Relaxed surfaces of Hf (P63/mmc)

Miller indices refer to the conventional cell with roughly a = 3.2 Å, c = 5.0 Å. A slab's termination, or an adsorbate's site, needn't be the most stable one. Unless it was free, the lattice is the bulk crystal's, which may come from another functional.

A (20-25) slab (Hf30), relaxed in r2SCAN:
30
Lattice="3.1982 0 0 1.5991 17.1372 0 0 0 27.1002" pbc="T T F"
Hf 3.198 0.626 7.636
Hf 3.198 12.44 8.39
Hf 3.198 8.336 8.459
Hf 1.599 2.859 8.942
Hf 3.198 15.607 9.166
Hf 1.599 6.055 9.9
Hf 1.599 10.406 9.947
Hf 3.198 0.651 10.604
Hf 1.599 13.36 10.749
Hf 3.198 3.735 11.469
Hf 3.198 8.103 11.475
Hf 3.198 15.623 12.279
Hf 3.198 11.178 12.52
Hf 1.599 5.918 12.994
Hf 1.599 1.462 13.169
Hf 1.599 13.403 13.931
Hf 1.599 8.947 14.106
Hf 3.198 3.688 14.58
Hf 1.599 16.379 14.821
Hf 3.198 6.762 15.625
Hf 3.198 11.131 15.632
Hf 1.599 1.505 16.352
Hf 3.198 14.214 16.496
Hf 1.599 4.459 17.153
Hf 1.599 8.81 17.2
Hf 1.599 16.395 17.935
Hf 1.599 12.006 18.158
Hf 3.198 6.529 18.641
Hf 3.198 2.425 18.71
Hf 3.198 14.239 19.464

A (11-25) slab (Hf30), relaxed in r2SCAN:
30
Lattice="5.5394 0 0 2.7697 9.4553 0 0 0 27.3773" pbc="T T F"
Hf 1.868 0.655 7.687
Hf 3.671 4.677 8.042
Hf 7.393 8.826 8.443
Hf 6.473 3.34 8.908
Hf 4.593 7.461 9.257
Hf 3.651 2.03 9.586
Hf 1.873 6.052 9.977
Hf 0.911 0.679 10.47
Hf 4.63 4.692 10.866
Hf 6.464 8.693 11.3
Hf 1.859 3.389 11.809
Hf 3.684 7.425 12.211
Hf 4.604 2.026 12.633
Hf 6.474 6.084 13.07
Hf 1.831 0.674 13.498
Hf 3.709 4.705 13.879
Hf 7.375 8.75 14.307
Hf 6.474 3.353 14.745
Hf 4.625 7.409 15.167
Hf 3.68 1.989 15.569
Hf 1.845 6.14 16.077
Hf 0.909 0.687 16.511
Hf 4.629 4.699 16.908
Hf 6.436 8.782 17.4
Hf 1.888 3.348 17.791
Hf 3.716 7.373 18.12
Hf 4.606 2.039 18.469
Hf 6.455 6.008 18.935
Hf 1.868 0.701 19.335
Hf 3.671 4.723 19.69

A (21-32) slab (Hf30), relaxed in r2SCAN:
30
Lattice="5.9752 0 0 -2.5516 7.7381 0 0 0 29.1821" pbc="T T F"
Hf 3.551 1.815 7.769
Hf 0.663 0.895 8.281
Hf 0.264 6.544 8.53
Hf 3.335 5.821 9.154
Hf -0.664 3.511 9.445
Hf 2.345 3.002 10.126
Hf 4.453 0.668 10.367
Hf -1.086 7.728 11.019
Hf 1.08 5.538 11.328
Hf 4.088 4.806 11.998
Hf 0.236 2.558 12.346
Hf 3.217 1.87 12.993
Hf 2.807 7.359 13.312
Hf -0.182 6.698 13.937
Hf 1.943 4.429 14.25
Hf -1.055 3.77 14.932
Hf 1.07 1.501 15.245
Hf 4.056 0.84 15.871
Hf 3.646 6.329 16.189
Hf 0.652 5.641 16.836
Hf 2.775 3.393 17.184
Hf -0.192 2.661 17.854
Hf 1.974 0.471 18.163
Hf 2.411 7.531 18.815
Hf -1.457 5.197 19.056
Hf 1.552 4.688 19.737
Hf 3.528 2.378 20.028
Hf 0.624 1.655 20.652
Hf 0.226 7.304 20.901
Hf 3.312 6.384 21.413

A (31-41) slab (Hf30), relaxed in r2SCAN:
30
Lattice="5.9752 0 0 -0.0161 9.8526 0 0 0 25.7587" pbc="T T F"
Hf 1.773 8.973 7.713
Hf 0.828 6.048 7.87
Hf 0.25 1.573 8.328
Hf 4.901 8.569 8.438
Hf 4.412 4.369 9.033
Hf 3.213 1.362 9.187
Hf 1.438 4.038 9.882
Hf 2.802 6.846 9.881
Hf 5.796 6.597 10.645
Hf 1.017 9.472 10.561
Hf 5.312 2.227 11.264
Hf 4.044 9.207 11.432
Hf 3.624 4.782 12.043
Hf 2.352 1.911 12.177
Hf 1.901 7.405 12.829
Hf 0.634 4.518 12.93
Hf 0.2 0.159 13.582
Hf 4.887 7.141 13.716
Hf 4.467 2.716 14.327
Hf 3.198 9.696 14.495
Hf 2.715 5.327 15.114
Hf 1.519 2.451 15.197
Hf 5.709 5.078 15.878
Hf 1.097 7.886 15.876
Hf 5.314 0.709 16.571
Hf 4.099 7.555 16.725
Hf 3.61 3.354 17.321
Hf 2.302 0.498 17.43
Hf 1.707 5.875 17.889
Hf 0.763 2.951 18.046

A (11-22) slab (Hf24), relaxed in r2SCAN:
24
Lattice="5.5394 0 0 0 5.9752 0 0 0 29.8583" pbc="T T F"
Hf 0.936 2.288 7.68
Hf 1.833 5.276 7.68
Hf 3.605 1.43 8.849
Hf 4.704 4.418 8.849
Hf 0.909 0.681 10.198
Hf 1.861 3.669 10.198
Hf 4.589 2.736 11.535
Hf 3.721 5.723 11.535
Hf 1.856 1.896 12.919
Hf 0.914 4.883 12.919
Hf 4.615 1.055 14.238
Hf 3.694 4.043 14.238
Hf 1.845 0.189 15.62
Hf 0.924 3.176 15.62
Hf 3.683 2.336 16.94
Hf 4.626 5.323 16.94
Hf 0.951 1.496 18.323
Hf 1.819 4.483 18.323
Hf 3.678 0.563 19.661
Hf 4.631 3.55 19.661
Hf 1.934 2.801 21.009
Hf 0.836 5.789 21.009
Hf 4.603 1.943 22.179
Hf 3.706 4.93 22.179

A (10-14) slab (Hf28), relaxed in r2SCAN:
28
Lattice="3.1982 0 0 0 12.1744 0 0 0 30.3103" pbc="T T F"
Hf 1.599 11.79 7.69
Hf 0 4.942 8.023
Hf 0 9.387 8.644
Hf 1.599 2.452 9.053
Hf 1.599 6.785 9.818
Hf 0 12.079 10.165
Hf 0 4.231 10.931
Hf 1.599 9.483 11.245
Hf 1.599 1.796 12.115
Hf 0 7.029 12.51
Hf 0 11.42 13.241
Hf 1.599 4.5 13.637
Hf 1.599 8.922 14.397
Hf 0 1.971 14.782
Hf 0 6.399 15.528
Hf 1.599 11.622 15.913
Hf 1.599 3.87 16.674
Hf 0 9.124 17.069
Hf 0 1.341 17.8
Hf 1.599 6.574 18.195
Hf 1.599 11.061 19.065
Hf 0 4.139 19.379
Hf 0 8.465 20.145
Hf 1.599 1.585 20.492
Hf 1.599 5.918 21.258
Hf 0 11.158 21.666
Hf 0 3.428 22.287
Hf 1.599 8.754 22.62

A (21-33) slab (Hf30), relaxed in r2SCAN:
30
Lattice="5.9752 0 0 -0.8559 8.4182 0 0 0 27.5918" pbc="T T F"
Hf 1.41 8.066 7.713
Hf 4.406 7.205 7.826
Hf 1.456 2.547 8.474
Hf 4.38 1.584 8.595
Hf 0.583 5.63 9.267
Hf 3.558 4.589 9.437
Hf 0.656 0.104 10.196
Hf 2.782 7.548 10.329
Hf -0.196 3.021 11.01
Hf 2.793 2.123 11.187
Hf 4.893 5.93 11.931
Hf 1.899 5.055 12.074
Hf 4.873 0.496 12.856
Hf 1.027 8.002 13.015
Hf 1.052 2.529 13.833
Hf 4.035 3.456 13.759
Hf 3.204 6.401 14.577
Hf 0.214 5.489 14.736
Hf 3.188 0.93 15.518
Hf 0.194 0.055 15.661
Hf 2.295 3.861 16.405
Hf 5.283 2.964 16.581
Hf 1.449 6.855 17.262
Hf 4.431 5.88 17.396
Hf 1.529 1.396 18.155
Hf 4.504 0.355 18.325
Hf 0.707 4.401 18.997
Hf 3.631 3.437 19.118
Hf -0.174 7.198 19.766
Hf 2.821 6.337 19.878

A (10-14) slab (Hf28), relaxed in r2SCAN:
28
Lattice="3.1982 0 0 0 12.1744 0 0 0 30.693" pbc="T T F"
Hf 0 12.143 7.694
Hf 0 4.063 8.39
Hf 1.599 9.677 8.68
Hf 1.599 1.753 9.506
Hf 0 6.991 9.784
Hf 0 11.357 10.599
Hf 1.599 4.515 10.882
Hf 1.599 8.841 11.606
Hf 0 1.991 12.162
Hf 0 6.389 12.834
Hf 1.599 11.637 13.289
Hf 1.599 3.88 13.997
Hf 0 9.129 14.396
Hf 0 1.352 15.172
Hf 1.599 6.59 15.521
Hf 1.599 10.988 16.297
Hf 0 4.062 16.696
Hf 0 8.48 17.404
Hf 1.599 1.553 17.859
Hf 1.599 5.951 18.531
Hf 0 11.275 19.087
Hf 0 3.427 19.811
Hf 1.599 8.759 20.094
Hf 1.599 0.951 20.909
Hf 0 6.189 21.187
Hf 0 10.44 22.013
Hf 1.599 3.88 22.303
Hf 1.599 7.974 22.999
